Relaxed crystal structures

Rb2NiSe3 (I4/mmm), relaxed in r2SCAN:
{"group": "I4/mmm", "cell": {"a": 10.363, "c": 7.518}, "sites": [["Rb", "8f", 0.25, 0.25, 0.25], ["Ni", "4d", 0, 0.5, 0.25], ["Se", "4e", 0, 0, 0.3421], ["Se", "8i", 0.3636, 0, 0]]}

Rb2NiSe3 (Cmcm), relaxed in r2SCAN:
{"group": "Cmcm", "cell": {"a": 10.337, "b": 8.499, "c": 8.234}, "sites": [["Rb", "8g", 0.2104, 0.4318, 0.25], ["Ni", "4a", 0, 0, 0], ["Se", "4c", 0, 0.1291, 0.25], ["Se", "8f", 0, 0.2517, 0.6009]]}

Rb2NiSe3 (P21/m), relaxed in r2SCAN:
{"group": "P2_1/m", "cell": {"a": 6.779, "b": 8.102, "c": 6.668, "beta": 101.19}, "sites": [["Rb", "2e", 0.2084, 0.25, 0.6771], ["Rb", "2e", 0.6056, 0.25, 0.2378], ["Ni", "2a", 0, 0, 0], ["Se", "2e", 0.0849, 0.25, 0.1692], ["Se", "4f", 0.2686, 0.5979, 0.2324]]}

Rb2NiSe3 (C2/m), relaxed in r2SCAN:
{"group": "C2/m", "cell": {"a": 11.919, "b": 7.018, "c": 11.386, "beta": 121.94}, "sites": [["Rb", "4i", 0.6948, 0, 0.9048], ["Rb", "4i", 0.7379, 0, 0.3235], ["Ni", "4i", 0.0156, 0, 0.1546], ["Se", "4g", 0, 0.2263, 0], ["Se", "8j", 0.0205, 0.1675, 0.335]]}

Rb2NiSe3 (C2/m), relaxed in r2SCAN:
{"group": "C2/m", "cell": {"a": 11.718, "b": 8.287, "c": 8.618, "beta": 117.59}, "sites": [["Rb", "4i", 0.7208, 0, 0.272], ["Rb", "4i", 0.7035, 0, 0.7493], ["Ni", "4i", -0.0038, 0, 0.2001], ["Se", "4g", 0, 0.1882, 0], ["Se", "8j", 0.0333, 0.2157, 0.385]]}

Rb2NiSe3 (Pnma), relaxed in r2SCAN:
{"group": "Pnma", "cell": {"a": 13.333, "b": 8.093, "c": 6.655}, "sites": [["Rb", "4c", 0.1048, 0.25, 0.6417], ["Rb", "4c", 0.3043, 0.25, 0.1711], ["Ni", "4a", 0, 0, 0], ["Se", "4c", 0.0423, 0.25, 0.1549], ["Se", "8d", 0.8646, 0.0978, 0.8255]]}

Rb2NiSe3 (P21/m), no spin, relaxed in r2SCAN:
{"group": "P2_1/m", "cell": {"a": 6.188, "b": 8.912, "c": 6.484, "beta": 105.36}, "sites": [["Rb", "2e", 0.3266, 0.25, 0.7335], ["Rb", "2e", 0.4773, 0.25, 0.2847], ["Ni", "2a", 0, 0, 0], ["Se", "2e", 0.8766, 0.25, 0.0379], ["Se", "4f", 0.1167, 0.5472, 0.3742]]}

Rb2NiSe3 (P-1), relaxed in r2SCAN:
{"group": "P-1", "cell": {"a": 6.79, "b": 8.1, "c": 6.689, "alpha": 84.58, "beta": 101.24, "gamma": 90.54}, "sites": [["Rb", "2i", 0.7934, 0.7267, 0.3243], ["Rb", "2i", 0.6044, 0.2372, 0.237], ["Ni", "1a", 0, 0, 0], ["Ni", "1c", 0, 0.5, 0], ["Se", "2i", 0.0851, 0.2369, 0.1715], ["Se", "2i", 0.2722, 0.8869, 0.2267], ["Se", "2i", 0.2681, 0.5825, 0.2326]]}

Cs2NiSe3 (C2/m), no spin, relaxed in r2SCAN:
{"group": "C2/m", "cell": {"a": 11.3, "b": 8.639, "c": 8.641, "beta": 107.06}, "sites": [["Cs", "4i", 0.7233, 0, 0.4718], ["Cs", "4i", 0.6966, 0, 0.9561], ["Ni", "4i", 0.0002, 0, 0.2049], ["Se", "4g", 0, 0.176, 0], ["Se", "8j", -0.0314, 0.211, 0.3524]]}

Rb2NiSe3 (P21/m), relaxed in r2SCAN:
{"group": "P2_1/m", "cell": {"a": 7.025, "b": 6.021, "c": 8.474, "beta": 92.87}, "sites": [["Rb", "2e", 0.1686, 0.25, 0.6109], ["Rb", "2e", 0.4649, 0.25, 0.2181], ["Ni", "2a", 0, 0, 0], ["Se", "2e", 0.6853, 0.25, 0.6209], ["Se", "2e", 0.7739, 0.25, 0.9022], ["Se", "2e", 0.979, 0.25, 0.2067]]}
